Relaxed structures from a DFT study of these cases:
- solid Sn(C7H11N2)2 (C7H11N2 has SMILES CN(C)Cc1ccc[n-]1); molecular crystal, 4 formula units per primitive cell
- gaseous Sn(C7H11N2)2 (C7H11N2 has SMILES CN(C)Cc1ccc[n-]1); 4 formula units per primitive cell

They can include metastable forms, forms that only their symmetry keeps from distorting, and reference structures, such as a clean host or a free molecule. Many lattices were held, and may come from another functional.

The crystal (Sn(C7H11N2)2), relaxed in rev-vdW-DF2 with the lattice free:
{"group": "P2_1/c", "cell": {"a": 9.302, "b": 11.305, "c": 14.78, "beta": 98.01}, "sites": [["C", "4e", 0.0525, 0.506, 0.1135], ["C", "4e", 0.0855, 0.1881, 0.9547], ["C", "4e", 0.1071, 0.1645, 0.7131], ["C", "4e", 0.1263, 0.2016, 0.8107], ["C", "4e", 0.2099, 0.2438, 0.4554], ["C", "4e", 0.2135, 0.5295, 0.2541], ["C", "4e", 0.2367, 0.2357, 0.3631], ["C", "4e", 0.2625, 0.6225, 0.5025], ["C", "4e", 0.3081, 0.5729, 0.8745], ["C", "4e", 0.3358, 0.7054, 0.6544], ["C", "4e", 0.3554, 0.675, 0.7535], ["C", "4e", 0.4179, 0.5097, 0.6139], ["C", "4e", 0.4378, 0.6322, 0.9009], ["C", "4e", 0.4685, 0.6973, 0.8232], ["H", "4e", 0.0097, 0.2043, 0.673], ["H", "4e", 0.0177, 0.5992, 0.1112], ["H", "4e", 0.0332, 0.1596, 0.0124], ["H", "4e", 0.0348, 0.5487, 0.9225], ["H", "4e", 0.1496, 0.0032, 0.5782], ["H", "4e", 0.1841, 0.6956, 0.4925], ["H", "4e", 0.1888, 0.6245, 0.2578], ["H", "4e", 0.2025, 0.1902, 0.6803], ["H", "4e", 0.2156, 0.543, 0.4667], ["H", "4e", 0.2437, 0.0051, 0.8236], ["H", "4e", 0.245, 0.7325, 0.135], ["H", "4e", 0.252, 0.5105, 0.9132], ["H", "4e", 0.2731, 0.2042, 0.5153], ["H", "4e", 0.3073, 0.5176, 0.2161], ["H", "4e", 0.3254, 0.1891, 0.3376], ["H", "4e", 0.3601, 0.65, 0.4727], ["H", "4e", 0.3857, 0.0701, 0.0733], ["H", "4e", 0.4357, 0.7464, 0.6354], ["H", "4e", 0.4377, 0.2467, 0.1819], ["H", "4e", 0.4421, 0.0144, 0.1866], ["H", "4e", 0.4827, 0.0475, 0.9081], ["H", "4e", 0.4982, 0.1282, 0.5316], ["N", "4e", 0.0325, 0.1557, 0.8663], ["N", "4e", 0.0852, 0.0341, 0.7086], ["N", "4e", 0.2558, 0.6001, 0.7848], ["N", "4e", 0.2982, 0.5961, 0.6004], ["Sn", "4e", 0.1041, 0.5019, 0.6845]]}

A free molecule (14 C, 22 H, 4 N and 1 Sn atoms), relaxed in rev-vdW-DF2:
41
pbc="F F F"
H 1.397 -2.795 3.711
H 0.39 4.116 -2.538
H 3.371 -2.083 1.957
H -0.218 4.413 0.111
H -0.939 -2.059 2.549
H 0.142 1.47 -3.073
H 0.602 -3.261 -2.361
H 1.001 -3.258 -0.612
H 2.316 -3.282 -1.828
H 2.684 -1.36 -3.232
H 1.791 0.16 -2.92
H 0.958 -1.227 -3.692
H -3.132 1.03 2.939
H -1.797 -0.165 2.916
H -3.357 -0.546 2.117
H -3.999 0.751 0.132
H -2.83 1.906 -0.588
H -3.641 2.303 0.959
H 2.168 0.236 -0.681
H 3.231 -1.207 -0.7
H -0.25 1.182 1.94
H -1.329 2.613 1.948
C 1.275 -2.287 2.758
C 0.136 3.33 -1.832
C 2.301 -1.914 1.848
C -0.177 3.484 -0.454
C 0.072 -1.896 2.188
C 0.036 1.976 -2.117
C 1.677 -1.298 0.773
C -0.438 2.214 0.04
N 0.313 -1.268 0.983
N -0.292 1.284 -0.969
C 1.305 -2.89 -1.601
C 1.705 -0.932 -2.94
C -2.629 0.25 2.333
C -3.209 1.484 0.352
C 2.188 -0.861 -0.554
C -0.986 1.75 1.343
N 1.3 -1.418 -1.615
N -2.117 0.814 1.079
Sn -1.02 -0.754 -0.67
